Relaxed structures: amorphous SiO2/HfO2 with an oxide layer of 75% Sc and 25% Eu

Each slab has the added oxide between SiO2 below and HfO2 above. Learned potentials melted, quenched and relaxed it. DFT then relaxed only its middle, for up to 12 steps.

A slab (Eu2Hf24O108Sc6Si24), relaxed in r2SCAN:
164
Lattice="10.5 0 0 0 10.5 0 0 0 29" pbc="T T F"
O 0.8 4.905 5.303
O 2.121 7.28 5.287
O 0.813 2.128 5.648
O 3.674 9.359 5.592
O 4.831 1.484 5.696
O 10.127 7.461 5.658
O 3.021 3.514 5.764
Si 0.868 6.426 5.871
O 6.137 9.443 5.927
Si 1.425 3.586 6.051
O 0.05 10.174 6.061
Si 4.831 10.38 6.17
Si 3.241 7.932 6.259
O 5.405 4.219 6.437
O 4.287 6.705 6.443
Si 4.372 2.923 6.452
Si 9.913 8.779 6.611
O 6.742 6.724 6.679
Si 0.687 0.964 6.798
O 8.355 8.876 6.841
Si 6.857 8.357 6.923
Si 5.452 5.758 7.05
O 2.126 0.716 7.541
O 1.055 6.288 7.489
O 1.073 3.748 7.627
O 2.691 8.242 7.776
O 4.603 10.493 7.763
O 10.264 1.556 8.022
O 4.023 2.496 7.995
O 0.096 8.623 8.074
Si 3.498 0.993 8.393
Si 1.317 7.613 8.379
O 6.269 8.581 8.409
O 5.309 5.519 8.657
Si 0.381 2.865 8.781
O 1.512 2.255 9.745
O 9.781 3.659 9.694
O 3.686 0.616 9.963
O 1.342 7.561 10
Si 6.702 8.544 9.977
Si 5.037 5.894 10.208
O 8.302 8.706 10.258
O 3.423 6.088 10.401
O 5.923 7.218 10.554
O 6.153 9.995 10.656
Si 4.884 0.497 11.063
O 8.908 1.669 11.19
Si 9.522 3.136 11.245
O 5.381 4.642 11.2
Si 2.413 7.085 11.176
O 5.452 2.008 11.287
Si 1.759 2.358 11.349
O 3.089 3.276 11.379
Sc 8.269 10.411 11.735
Si 4.637 3.326 11.807
Sc 9.75 7.861 11.763
O 3.417 8.174 11.8
O 0.507 3.251 11.944
O 1.764 0.965 12.088
O 8.613 4.152 12.167
O 1.288 6.62 12.258
O 10.101 9.617 12.393
O 7.81 7.936 12.501
O 4.343 10.471 12.472
Si 3.965 9.021 13.1
O 4.516 3.316 13.426
O 7.559 0.493 13.478
Sc 1.045 0.064 13.674
Si 8.453 4.349 13.775
Si 8.01 7.222 13.904
O 9.673 7.163 13.907
O 5.235 8.477 13.912
O 2.616 9.129 14.021
O 7.528 5.655 14.055
Sc 0.903 5.861 14.114
O 9.893 1.488 14.297
Si 8.287 1.429 14.525
O 7.673 3.055 14.479
O 9.918 4.445 14.486
O 2.338 1.863 14.643
Si 3.364 3.151 14.594
O 2.236 4.359 14.601
Sc 0.637 2.844 15.277
O 7.654 8.052 15.265
O 0.689 9.616 15.583
O 0.957 7.005 15.741
O 4.394 3.121 15.864
O 4.058 7.163 15.865
Hf 5.603 8.334 15.928
Sc 9.747 8.313 15.936
O 7.684 1.187 16.032
Hf 2.451 8.521 16.088
O 4.165 9.786 16.181
Hf 6.259 2.877 16.351
O 0.201 2.006 16.9
O 6.449 4.533 17.245
O 2.313 4.398 17.647
O 6.151 7.076 17.625
O 9.268 7.277 17.613
O 9.328 4.588 17.726
O 6.094 9.557 17.73
O 5.783 1.614 17.771
O 2.484 7.277 17.782
O 2.281 9.738 17.824
O 9.464 9.909 17.774
Hf 4.217 0.33 17.939
Eu 4.219 5.712 17.868
Eu 0.693 5.902 17.891
Hf 7.679 0.421 18.044
Hf 0.836 0.736 18.237
Hf 7.779 5.83 18.208
O 2.808 1.661 18.382
O 8.3 2.014 18.822
Hf 2.363 3.42 19.385
Hf 9.459 3.443 19.428
Hf 5.99 8.349 19.442
Hf 9.464 8.528 19.424
Hf 2.43 8.409 19.462
O 0.588 2.148 19.572
O 0.636 7.428 19.565
O 4.252 7.379 19.551
O 7.746 7.352 19.647
O 4.241 9.926 19.717
O 3.97 4.545 19.773
O 0.706 4.657 19.834
O 7.877 4.737 19.844
O 7.668 9.897 19.808
O 0.65 9.91 19.859
O 2.433 3.484 21.494
O 5.93 3.485 21.496
O 9.431 3.48 21.498
O 2.432 8.732 21.51
O 5.93 8.733 21.51
O 9.431 8.729 21.509
O 2.432 0.758 21.697
O 5.935 0.758 21.7
O 9.432 0.752 21.702
O 2.431 6.01 21.695
O 5.937 6.01 21.7
O 9.434 6.008 21.696
Hf 0.682 4.895 21.98
Hf 4.183 4.898 21.98
Hf 7.685 4.896 21.983
Hf 0.684 10.143 21.993
Hf 4.183 10.145 21.993
Hf 7.681 10.143 21.995
Hf 2.434 2.234 23.079
Hf 5.933 2.233 23.081
Hf 9.434 2.229 23.082
Hf 2.433 7.477 23.089
Hf 5.935 7.479 23.091
Hf 9.434 7.476 23.089
O 0.683 1.085 23.512
O 4.183 1.087 23.51
O 7.683 1.084 23.515
O 0.685 3.524 23.451
O 4.179 3.526 23.451
O 7.679 3.522 23.453
O 0.682 6.33 23.511
O 4.183 6.331 23.509
O 7.688 6.329 23.514
O 0.683 8.771 23.465
O 4.181 8.771 23.465
O 7.678 8.77 23.467

A slab (Eu2Hf24O108Sc6Si24), relaxed in r2SCAN:
164
Lattice="10.5 0 0 0 10.5 0 0 0 29" pbc="T T F"
O 8.537 1.519 5.289
O 7.627 9.33 5.325
O 7.318 6.586 5.391
O 9.685 7.836 5.521
O 0.241 3.421 5.631
O 8.149 4.062 5.564
O 1.026 5.926 5.795
Si 9.214 2.897 5.948
O 5.529 4.662 5.936
Si 7.677 0.293 6.019
Si 8.112 7.9 5.955
Si 7.079 5.138 6.125
O 2.837 4.144 6.183
Si 1.261 4.443 6.433
Si 0.442 7.311 6.373
O 6.146 0.677 6.453
O 1.574 8.473 6.639
Si 4.309 4.074 6.861
O 4.557 2.524 7.173
O 8.451 0.153 7.437
O 9.367 2.627 7.546
O 7.882 7.853 7.576
O 7.405 5.312 7.717
Si 5.653 1.527 7.772
O 10.353 6.924 7.824
O 3.285 7.091 7.937
Si 2.449 8.462 8.023
O 0.984 4.418 8.052
Si 8.473 1.536 8.306
O 4.376 4.827 8.296
O 7.002 2.208 8.375
O 3.362 9.729 8.371
Si 7.291 6.694 8.565
O 5.745 7.101 8.713
Si 4.351 6.326 8.872
O 5.311 0.636 9.044
Si 0.217 7.453 9.341
O 1.42 8.507 9.262
Si 3.943 0.043 9.585
Si 0.944 4.58 9.64
O 2.922 1.259 9.714
O 8.95 1.236 9.822
O 0.863 6.148 10.065
O 7.818 6.588 10.09
O 9.57 8.319 10.098
O 2.17 3.696 10.249
O 10.189 3.951 10.437
O 3.983 6.272 10.479
Si 2.163 2.151 10.766
O 6.893 9.043 10.768
O 4.239 9.603 10.835
Si 8.161 8.036 10.853
O 0.713 1.496 11.065
Si 9.6 1.262 11.308
Si 5.544 9.226 11.736
Si 10.193 3.869 12.084
Si 4.4 6.315 12.078
O 3.013 2.071 12.159
O 9.143 2.608 12.217
O 9.278 10.465 12.185
O 5.189 7.739 12.331
O 5.505 5.138 12.447
O 8.37 7.66 12.394
O 9.897 5.337 12.634
O 5.702 10.376 12.83
O 1.033 3.53 12.96
Eu 7.709 5.546 12.984
O 3.264 6.016 13.226
Si 2.092 2.412 13.441
Sc 9.292 9.053 13.599
O 0.996 8.88 13.793
O 1.363 1.13 14.052
Sc 4.759 4.326 14.254
Eu 1.087 6.494 14.334
O 6.257 2.973 14.385
Sc 6.082 0.926 14.46
O 3.064 3.124 14.521
O 6.795 6.568 14.713
O 7.369 9.324 14.694
O 9.545 7.309 14.815
Si 1.077 10.191 14.766
O 8.566 4.506 14.852
O 10.014 10.274 15.267
Si 6.567 8.029 15.374
O 5.007 8.388 15.612
O 2.257 10.157 15.9
O 4.763 1.151 16.014
Sc 7.748 3.167 16.034
O 7.346 1.089 16.115
Hf 8.649 6.097 16.102
O 0.325 5.243 16.168
O 4.573 4.237 16.285
O 1.811 7.545 16.346
Sc 3.397 2.615 16.481
Sc 8.45 9.855 16.521
O 7.543 7.888 16.702
Hf 3.39 8.761 16.683
O 7.141 4.916 16.92
O 9.412 3.194 17.709
Hf 5.873 0.96 17.76
O 9.89 9.287 17.899
Hf 0.474 4.481 17.973
O 9.518 6.322 18.045
O 4.449 9.942 17.993
O 2.059 3.251 18.12
Hf 5.599 4.506 18.088
O 4.616 6.279 18.078
Hf 0.667 7.704 18.099
O 4.504 2.588 18.185
O 6.931 2.625 18.264
O 7.434 10.309 18.341
O 2.455 8.496 18.653
O 1.648 5.991 18.808
Hf 8.534 2.942 19.481
O 7.308 4.763 19.548
Hf 3.482 6.418 19.607
Hf 8.836 9.633 19.605
O 2.279 0.905 19.651
Hf 3.254 2.561 19.737
O 7.71 8.012 19.834
Hf 3.54 9.877 19.764
Hf 8.519 6.296 19.859
O 4.862 1.02 20.035
O 9.322 1.118 20.014
O 4.309 4.535 19.984
O 9.983 4.471 19.964
O 10.325 7.997 20.042
O 4.482 8.065 20.167
O 1.444 2.788 21.634
O 6.691 2.792 21.613
O 1.442 6.292 21.636
O 6.689 6.296 21.615
O 1.443 9.794 21.635
O 6.689 9.803 21.611
O 4.162 2.795 21.817
O 9.416 2.789 21.821
O 4.16 6.296 21.813
O 9.417 6.293 21.823
O 4.16 9.796 21.815
O 9.416 9.792 21.819
Hf 0.034 1.041 22.116
Hf 5.279 1.046 22.096
Hf 0.031 4.541 22.118
Hf 5.278 4.546 22.096
Hf 0.032 8.044 22.118
Hf 5.277 8.047 22.094
Hf 2.698 2.792 23.215
Hf 7.939 2.79 23.202
Hf 2.699 6.293 23.216
Hf 7.939 6.294 23.203
Hf 2.698 9.793 23.216
Hf 7.94 9.794 23.2
O 1.403 1.045 23.593
O 3.848 1.042 23.633
O 6.647 1.05 23.572
O 9.089 1.04 23.634
O 1.401 4.543 23.592
O 3.846 4.545 23.631
O 6.646 4.548 23.57
O 9.085 4.54 23.634
O 1.403 8.045 23.593
O 3.847 8.043 23.632
O 9.087 8.044 23.636
O 6.647 8.053 23.565

A slab (Eu2Hf24O108Sc6Si24), relaxed in r2SCAN:
164
Lattice="10.5 0 0 0 10.5 0 0 0 29" pbc="T T F"
O 0.289 7.352 5.354
O 8.168 8.371 5.353
O 7.539 0.433 5.513
O 5.524 9.154 5.484
O 8.546 5.795 5.562
O 2.95 8.216 5.559
O 7.878 3.098 5.888
Si 9.219 7.242 5.887
Si 7.068 9.426 5.954
O 3.415 0.221 6.215
Si 4.06 9.236 6.214
O 9.895 1.526 6.281
O 10.325 4.081 6.259
Si 1.636 7.568 6.28
Si 8.265 1.59 6.39
O 1.94 2.366 6.408
Si 8.732 4.411 6.381
Si 0.412 2.685 6.824
O 2.099 6.208 7.053
Si 2.875 1.327 7.258
O 9.375 7.399 7.505
O 1.203 8.597 7.47
O 7.112 9.356 7.586
O 4.313 8.902 7.765
O 4.19 2.051 7.904
O 8.316 4.594 7.925
O 7.849 1.303 7.968
O 9.588 9.929 8.218
Si 10.303 8.498 8.268
O 1.874 0.763 8.448
O 0.317 2.795 8.453
O 5.764 4.244 8.454
O 3.12 4.274 8.479
Si 2.657 5.803 8.528
Si 8.041 10.284 8.554
Si 4.426 3.384 8.807
O 3.954 6.67 8.984
Si 7.28 4.364 9.148
Si 4.447 8.185 9.194
Si 0.869 1.665 9.485
O 1.421 5.915 9.565
O 5.957 8.203 9.73
O 0.027 8.123 9.831
O 7.437 5.735 10.029
O 7.679 3.142 10.095
O 7.599 10.216 10.106
O 10.071 1.079 10.323
O 3.537 8.849 10.348
O 4.615 2.955 10.359
O 1.761 2.475 10.574
Si 0.623 6.773 10.638
Si 6.85 8.924 10.871
O 8.198 8.011 11.111
O 9.85 6.034 11.263
Si 8.215 6.353 11.306
Sc 10.077 9.769 11.315
O 1.485 10.137 11.272
Sc 8.332 2.037 11.576
Si 2.492 8.947 11.562
O 1.624 7.493 11.691
Si 4.956 2.847 11.926
Si 2.141 2.866 12.064
O 2.434 4.486 12.227
O 6.011 9.23 12.159
O 6.372 2.276 12.393
O 3.575 2.152 12.537
O 4.948 4.367 12.647
O 8.659 10.463 12.612
O 7.523 6.002 12.673
O 8.994 3.339 12.87
O 3.051 8.973 13.069
O 1.139 2.586 13.284
Si 3.54 4.886 13.386
O 10.451 8.842 13.356
O 3.517 6.455 13.717
Eu 7.125 4.151 13.809
Eu 5.07 8.141 13.787
Si 9.019 9.489 13.886
Sc 10.472 4.235 14.237
Hf 1.631 7.835 14.334
O 0.871 6.081 14.39
O 8.041 8.313 14.437
O 3.463 4.094 14.808
Sc 2.349 2.167 14.908
O 5.919 6.342 15.031
O 1.43 0.482 15.225
O 9.284 10.472 15.153
O 8.828 4.568 15.297
O 4.116 1.208 15.494
O 3.325 8.215 15.617
O 6.765 2.994 15.778
O 0.944 3.288 15.905
Si 0.185 10.309 15.925
Hf 7.177 7.396 15.992
O 5.861 8.853 16.008
O 0.654 8.701 16.076
Sc 3.98 6.031 16.231
Hf 4.223 10.016 16.532
Hf 5.091 2.606 16.794
Hf 8.153 3.883 17.046
O 5.031 4.599 17.052
O 7.454 5.928 17.376
O 10.38 0.143 17.492
O 5.522 0.728 17.534
O 2.397 5.477 17.456
Hf 1.281 3.824 17.783
O 9.947 4.728 17.783
O 2.675 10.249 17.755
O 3.144 2.586 17.863
O 8.834 2.318 18.01
O 4.679 6.79 18.133
Hf 0.945 8.931 18.228
O 6.338 3.171 18.494
O 9.882 7.769 18.567
Hf 5.959 5.261 18.788
O 2.328 8.03 19.141
Hf 2.673 1.123 19.249
Hf 9.75 1.133 19.226
O 0.923 2.385 19.185
Hf 9.671 6.001 19.303
Hf 2.944 6.245 19.271
Sc 6.302 1.209 19.364
O 1.065 5.261 19.727
O 8.016 0.201 19.756
O 4.444 0.397 19.845
O 7.894 5.187 19.772
O 0.942 10.351 19.764
O 4.35 4.906 19.878
O 2.716 1.189 21.437
O 6.213 1.186 21.435
O 9.716 1.184 21.435
O 2.709 6.438 21.431
O 6.216 6.435 21.433
O 9.718 6.435 21.433
O 2.714 3.911 21.626
O 6.216 3.909 21.627
O 9.716 3.906 21.622
O 2.716 9.163 21.628
O 6.215 9.159 21.625
O 9.716 9.159 21.624
Hf 0.964 5.029 21.915
Hf 4.465 5.027 21.915
Hf 7.967 5.026 21.916
Hf 0.966 10.279 21.918
Hf 4.466 10.28 21.919
Hf 7.966 10.277 21.918
Hf 2.715 2.444 23.02
Hf 6.215 2.442 23.018
Hf 9.715 2.442 23.017
Hf 2.714 7.692 23.015
Hf 6.215 7.692 23.015
Hf 9.716 7.691 23.016
O 0.966 1.151 23.391
O 4.466 1.152 23.392
O 7.965 1.15 23.387
O 0.963 3.593 23.444
O 4.465 3.594 23.445
O 7.967 3.593 23.445
O 0.965 6.4 23.389
O 4.461 6.402 23.382
O 7.967 6.4 23.385
O 0.964 8.842 23.445
O 4.466 8.842 23.445
O 7.964 8.841 23.444

A slab (Eu2Hf24O108Sc6Si24), relaxed in r2SCAN:
164
Lattice="10.5 0 0 0 10.5 0 0 0 29" pbc="T T F"
O 8.62 4.161 5.281
O 0.747 5.16 5.439
O 5.714 4.137 5.474
O 2.702 7.331 5.567
O 5.277 7.773 5.753
O 3.892 2.138 5.901
O 7.341 6.293 5.89
Si 7.195 4.681 5.952
Si 10.064 4.243 6.101
O 3.81 9.864 6.078
O 3.202 4.806 6.189
Si 2.022 5.938 6.156
Si 4.367 3.67 6.324
Si 3.845 8.242 6.321
O 0.061 2.708 6.45
O 7.486 8.92 6.539
Si 6.628 7.547 6.607
O 9.301 0.423 6.72
Si 3.911 0.792 6.859
Si 8.727 9.537 7.37
O 7.202 4.192 7.489
O 1.394 6.51 7.539
O 9.757 8.275 7.453
Si 9.943 1.676 7.574
O 9.688 4.899 7.552
O 2.667 0.768 7.87
O 5.21 1.019 7.855
O 4.679 3.568 7.913
O 3.847 7.892 7.925
O 6.277 7.185 8.174
Si 0.535 7.675 8.259
Si 8.517 4.153 8.409
O 8.979 2.593 8.526
O 1.433 8.998 8.503
O 0.371 0.977 8.706
Si 5.148 2.332 8.842
O 8.257 10.079 8.821
Si 1.675 0.043 8.907
Si 4.896 7.31 9.032
O 0.015 7.03 9.676
O 3.824 2.229 9.847
O 6.411 2.444 9.779
O 8.333 4.862 9.815
O 4.807 5.947 9.887
O 4.589 8.412 10.206
O 2.471 10.311 10.33
Si 8.436 10.017 10.451
O 8.395 8.368 10.692
Si 9.652 7.413 10.972
Si 3.789 9.592 11.064
Si 3.479 2.97 11.226
O 7.485 0.407 11.323
O 2.127 3.834 11.257
Si 8.794 4.58 11.315
O 9.867 10.351 11.267
O 4.948 0.101 11.421
O 4.753 3.979 11.434
Si 4.763 5.572 11.459
Sc 6.07 1.67 11.571
O 10.128 3.763 11.551
O 9.049 6.147 11.843
O 0.218 8.164 12.034
O 7.593 3.802 12.088
O 3.654 6.289 12.348
Si 0.989 4.112 12.401
O 6.101 5.898 12.437
O 3.699 2.014 12.478
O 3.229 8.905 12.46
Si 10.051 9.601 12.709
O 0.912 5.673 12.847
Sc 2.047 7.334 13.03
Si 6.807 4.612 13.275
O 8.891 8.942 13.617
O 0.427 0.112 13.726
O 1.149 3.204 13.695
O 5.782 3.598 13.948
Eu 5.064 7.56 13.904
Sc 9.728 6.621 14.083
Eu 2.601 1.56 14.238
O 7.92 5.237 14.235
O 0.742 7.854 14.501
O 6.201 9.146 14.926
O 8.663 1.054 15.087
O 3.135 7.606 15.104
Si 10.206 0.665 15.198
O 10.311 5.114 15.435
O 4.951 5.884 15.396
O 3.054 3.299 15.618
Sc 8.161 9.062 15.604
O 3.188 10.303 15.577
O 0.759 1.728 15.748
O 8.579 7.132 15.747
Hf 5.028 3.761 15.836
Hf 1.725 8.972 15.821
O 10.299 9.825 16.142
O 5.519 1.717 16.171
Hf 1.12 3.74 16.197
Hf 8.484 5.108 16.299
Sc 5.212 10.19 16.277
O 6.938 3.843 16.5
Sc 7.603 1.879 16.634
Hf 3.7 6.631 16.907
O 9.274 3.35 17.132
O 7.321 10.297 17.144
O 2.015 5.544 17.193
O 4.828 8.475 17.414
O 4.694 4.825 17.594
O 1.979 8.256 17.583
O 1.274 3.318 18.088
O 8.455 5.464 18.3
O 8.55 8.282 18.309
O 8.166 1.629 18.71
Hf 8.277 10.145 18.974
Hf 8.607 3.525 19.146
Hf 1.514 4.91 19.123
O 3.794 6.758 19.068
Hf 4.989 8.375 19.412
Hf 5.084 5.15 19.467
O 0.302 6.773 19.456
Hf 1.337 8.482 19.469
O 6.412 6.813 19.616
Hf 8.543 6.917 19.6
O 10.246 9.642 19.832
O 6.797 4.137 19.896
O 3.215 9.281 19.924
O 6.641 9.606 19.908
O 10.221 4.263 19.974
O 3.258 4.402 19.964
O 1.49 2.888 21.557
O 4.988 2.894 21.554
O 8.497 2.888 21.556
O 1.493 8.137 21.564
O 4.992 8.142 21.562
O 8.501 8.137 21.565
O 4.993 5.42 21.749
O 1.489 0.165 21.759
O 4.99 0.167 21.754
O 8.493 0.164 21.758
O 1.491 5.416 21.757
O 8.494 5.417 21.754
Hf 3.242 4.306 22.038
Hf 6.742 4.307 22.037
Hf 10.243 4.303 22.042
Hf 3.239 9.554 22.047
Hf 6.741 9.555 22.046
Hf 10.242 9.552 22.05
Hf 1.49 1.643 23.144
Hf 4.989 1.643 23.138
Hf 8.491 1.641 23.142
Hf 1.493 6.889 23.149
Hf 4.994 6.89 23.144
Hf 8.495 6.888 23.148
O 3.239 2.938 23.513
O 6.739 2.937 23.508
O 10.24 2.937 23.518
O 3.241 8.186 23.52
O 6.744 8.186 23.518
O 10.246 8.184 23.527
O 3.241 0.497 23.569
O 6.739 0.497 23.567
O 10.239 0.495 23.573
O 3.246 5.743 23.566
O 6.743 5.744 23.565
O 10.242 5.742 23.57

A slab (Eu2Hf24O108Sc6Si24), relaxed in r2SCAN:
164
Lattice="10.5 0 0 0 10.5 0 0 0 29" pbc="T T F"
O 6.755 5.609 5.466
O 3.919 6.022 5.457
O 9.316 6.219 5.474
O 10.026 8.776 5.473
O 8.464 3.611 5.641
O 1.366 6.71 5.639
O 8.96 0.891 5.855
Si 8.218 5.173 6.04
Si 10.4 7.28 6.041
Si 5.292 5.45 6.14
O 2.693 2.35 6.153
O 5.055 3.831 6.207
O 0.951 0.298 6.321
Si 9.948 10.167 6.323
Si 2.692 6.386 6.491
Si 8.991 2.382 6.56
O 4.995 1.237 6.848
Si 4.161 2.634 6.825
O 0.071 2.704 6.832
Si 1.38 1.749 6.919
O 3.12 7.67 7.385
O 5.401 6.365 7.507
O 5.299 9.043 7.459
O 2.547 5.173 7.584
O 8.339 5.241 7.659
O 10.437 7.407 7.672
O 9.418 9.768 7.821
O 8.08 2.36 7.914
Si 5.199 0.071 7.974
Si 4.609 7.704 8.042
O 3.86 3.095 8.347
O 1.715 1.569 8.482
O 6.625 0.3 8.682
Si 9.597 8.398 8.671
Si 3.162 4.442 8.912
O 8.208 7.57 8.94
O 3.906 0.121 8.952
Si 8.342 5.941 9.1
Si 7.52 1.534 9.255
Si 2.476 0.527 9.49
O 4.267 5.289 9.706
O 9.77 5.421 9.74
O 4.556 7.777 9.673
O 1.792 9.582 9.656
O 1.873 4.344 9.938
O 1.416 6.959 9.945
O 7.227 5.406 10.095
O 8.713 0.955 10.192
O 10.038 8.657 10.186
O 6.597 2.4 10.311
Si 0.764 5.537 10.347
Si 1.105 8.455 10.579
Si 4.396 6.553 10.735
O 2.722 1.235 10.918
O 0.36 0.65 11.627
O 4.516 3.504 11.638
Si 9.264 0.899 11.729
Si 5.985 2.908 11.741
Si 7.021 5.679 11.684
O 5.696 6.565 11.735
O 3.19 6.392 11.773
O 0.614 5.214 11.926
O 1.309 8.473 12.135
Si 1.747 1.218 12.201
Sc 2.818 4.322 12.216
O 6.983 4.153 12.294
O 9.015 2.342 12.477
O 8.305 6.263 12.478
O 1.565 2.755 12.704
Sc 9.404 4.335 12.675
O 8.662 10.265 12.735
O 6.017 1.807 12.974
O 2.375 0.464 13.463
Sc 2.151 7.235 13.459
Eu 8.833 8.186 13.823
O 2.656 5.168 13.995
O 3.465 8.566 14.088
Si 5.239 1.919 14.449
O 0.267 7.295 14.402
O 4.145 3.091 14.493
O 10.093 4.276 14.496
Si 3.21 10.071 14.546
Eu 8.382 1.121 14.652
Sc 1.087 2.828 14.711
O 4.596 0.449 14.782
O 10.45 1.404 14.967
O 7.827 9.537 15.382
O 6.489 2.265 15.456
O 8.376 6.654 15.609
Hf 3.689 4.695 15.674
Sc 10.315 5.872 15.679
O 5.326 5.835 15.79
O 2.291 10.028 15.893
O 2.118 5.974 16.317
O 2.187 3.231 16.415
Hf 6.928 6.256 16.849
Sc 6.955 9.857 17.147
O 8.133 1.148 17.182
O 4.911 3.815 17.321
O 7.672 4.437 17.389
O 0.192 7.966 17.504
O 0.254 0.923 17.622
O 5.57 0.863 17.598
Hf 6.736 2.618 17.552
O 0.098 4.834 17.582
O 5.98 7.989 17.575
Hf 1.424 9.706 17.585
Hf 1.595 2.408 18.102
Hf 1.576 6.491 18.097
O 2.745 8.292 18.283
O 2.63 0.624 18.386
O 8.299 6.481 18.66
O 8.252 9.63 18.786
Hf 9.284 0.982 18.963
Hf 9.194 4.588 18.962
O 3.223 5.939 18.984
Hf 4.577 7.813 19.037
Hf 4.389 1.036 19.147
O 8.247 2.732 19.104
Hf 4.456 4.398 19.153
Hf 9.435 8.044 19.155
O 3.109 2.89 19.271
O 0.218 2.764 19.53
O 5.669 2.679 19.555
O 5.632 6.113 19.567
O 0.213 6.285 19.645
O 0.268 9.682 19.562
O 5.171 9.674 19.607
O 4.317 0.949 21.215
O 9.568 0.954 21.213
O 4.321 4.45 21.216
O 9.571 4.455 21.214
O 9.575 7.947 21.216
O 4.323 7.955 21.218
O 1.593 0.949 21.409
O 6.842 0.95 21.412
O 1.596 4.45 21.411
O 6.846 4.451 21.41
O 1.601 7.949 21.409
O 6.848 7.948 21.411
Hf 0.478 2.7 21.696
Hf 5.728 2.7 21.699
Hf 0.48 6.2 21.7
Hf 5.732 6.199 21.7
Hf 0.481 9.698 21.696
Hf 5.729 9.698 21.7
Hf 3.064 0.948 22.798
Hf 8.313 0.95 22.797
Hf 3.064 4.447 22.799
Hf 8.316 4.45 22.799
Hf 3.067 7.948 22.801
Hf 8.318 7.949 22.8
O 1.915 2.697 23.225
O 4.355 2.699 23.168
O 7.165 2.701 23.227
O 9.605 2.702 23.165
O 1.917 6.2 23.229
O 4.358 6.197 23.169
O 7.168 6.199 23.228
O 9.609 6.199 23.171
O 1.916 9.697 23.225
O 4.358 9.7 23.173
O 7.167 9.698 23.226
O 9.607 9.702 23.164

A slab (Eu2Hf24O108Sc6Si24), relaxed in r2SCAN:
164
Lattice="10.5 0 0 0 10.5 0 0 0 29" pbc="T T F"
O 10.09 9.16 5.428
O 9.346 1.275 5.512
O 10.116 6.56 5.497
O 9.196 4.045 5.643
O 2.081 8.043 5.737
Si 0.441 7.893 6.009
O 7.469 5.895 6.178
Si 9.2 10.285 6.204
Si 9.087 5.543 6.289
O 4.703 9.292 6.327
O 7.614 9.796 6.3
Si 9.341 2.633 6.433
O 5.853 1.203 6.494
O 4.55 5.86 6.484
Si 3.198 8.731 6.809
Si 6.062 10.117 6.839
O 5.995 3.833 6.955
Si 6.083 5.442 6.951
O 0.166 2.857 7.335
Si 6.465 2.39 7.437
O 8.076 2.392 7.412
O 2.293 9.936 7.404
O 10.027 10.475 7.609
Si 3.392 6.002 7.686
O 0.282 7.858 7.651
O 1.754 5.787 7.752
O 9.614 5.577 7.865
O 3.493 7.612 7.962
Si 1.002 10.329 8.303
O 6.267 6.156 8.394
Si 0.398 6.431 8.461
O 6.15 9.936 8.456
O 3.85 4.76 8.655
O 1.461 1.271 8.884
Si 0.568 2.601 8.877
O 6.029 2.026 8.955
O 1.495 3.769 9.475
Si 6.356 0.558 9.595
O 9.688 2.509 9.698
O 0.913 9.445 9.666
Si 3.051 4.006 9.917
O 7.904 0.454 10.002
Si 6.681 6.142 9.977
O 0.18 6.574 10.03
O 3.742 2.535 10.109
O 8.016 7.082 10.243
O 7.095 4.629 10.456
Si 8.929 1.498 10.691
O 5.351 0.545 10.87
O 5.405 6.576 10.921
Si 9.468 7.074 11.002
Si 0.451 9.774 11.172
Si 4.546 1.888 11.346
O 3.093 4.721 11.344
O 10.069 0.613 11.365
O 9.973 8.506 11.603
O 8.072 2.424 11.679
Si 7.073 3.672 11.768
O 5.555 3.077 11.973
O 9.381 6.075 12.258
O 1.57 9.982 12.289
Si 5.108 7.14 12.439
O 3.636 1.569 12.622
O 6.202 8.299 12.574
O 3.672 7.899 12.905
O 7.495 4.471 13.098
Eu 3.646 4.146 13.347
Sc 3.258 10.166 13.414
Si 8.522 5.635 13.551
O 5.065 5.97 13.605
O 8.586 9.99 13.624
O 2.179 5.896 14.11
Sc 10.435 9.476 14.129
O 7.63 6.827 14.221
Hf 7.119 8.988 14.162
Si 2.756 7.396 14.286
O 1.833 8.692 14.384
O 5.506 10.148 14.492
O 9.525 5.276 14.771
O 2.394 3.289 14.988
O 3.185 0.682 15.161
Sc 0.96 4.69 15.405
O 0.32 0.308 15.502
O 9.726 8.143 15.5
Sc 5.491 6.726 15.676
O 3.605 7.493 15.681
Hf 4.997 0.856 15.998
O 6.131 2.434 16.011
Hf 1.631 1.669 16.105
O 0.112 3.001 16.096
O 6.895 8.203 16.105
Sc 8.553 6.619 16.154
O 6.459 5.366 16.577
O 1.087 5.252 17.35
Eu 10.294 9.306 17.341
Hf 6.783 3.541 17.527
O 1.746 0.089 17.646
O 4.032 1.817 17.604
O 8.618 4.96 17.596
O 5.09 9.983 17.563
O 4.995 7.41 17.738
O 8.201 10.193 17.737
O 8.459 2.455 17.757
O 1.823 2.772 18.025
Sc 10.167 3.59 17.96
O 4.684 4.139 18.1
O 8.696 7.583 18.066
O 1.392 7.834 18.105
Hf 3.256 8.564 18.066
Hf 6.826 8.691 18.128
Si 3.387 3.154 18.58
O 6.462 1.996 19.076
Hf 1.515 6.044 19.112
Hf 8.379 1.044 19.182
Hf 5.015 5.944 19.191
Hf 4.909 0.774 19.273
Hf 8.334 5.996 19.284
Hf 1.386 1.051 19.374
O 10.213 2.121 19.444
O 3.306 7.078 19.444
O 6.658 7.189 19.52
O 2.951 4.572 19.6
O 6.766 4.685 19.601
O 10.276 10.113 19.641
O 10.224 5.099 19.685
O 3.296 9.848 19.651
O 6.611 9.982 19.742
O 3.337 2.064 19.868
O 1.448 0.633 21.347
O 8.459 0.632 21.349
O 1.442 5.881 21.344
O 4.958 5.878 21.346
O 8.447 5.883 21.347
O 4.959 0.628 21.351
O 1.448 3.357 21.538
O 4.951 3.352 21.535
O 8.448 3.356 21.54
O 1.453 8.607 21.533
O 4.956 8.604 21.539
O 8.454 8.606 21.544
Hf 3.2 4.471 21.825
Hf 6.7 4.475 21.83
Hf 10.197 4.475 21.828
Hf 3.204 9.723 21.83
Hf 6.707 9.723 21.833
Hf 10.204 9.727 21.831
Hf 1.449 1.89 22.929
Hf 4.952 1.89 22.93
Hf 8.451 1.89 22.93
Hf 1.45 7.141 22.924
Hf 4.953 7.137 22.927
Hf 8.453 7.138 22.931
O 3.201 0.599 23.298
O 6.708 0.6 23.302
O 10.204 0.599 23.304
O 3.2 5.848 23.289
O 6.702 5.848 23.303
O 10.198 5.849 23.299
O 3.2 3.039 23.355
O 6.697 3.041 23.359
O 10.199 3.042 23.357
O 3.201 8.288 23.355
O 6.701 8.29 23.361
O 10.207 8.29 23.357
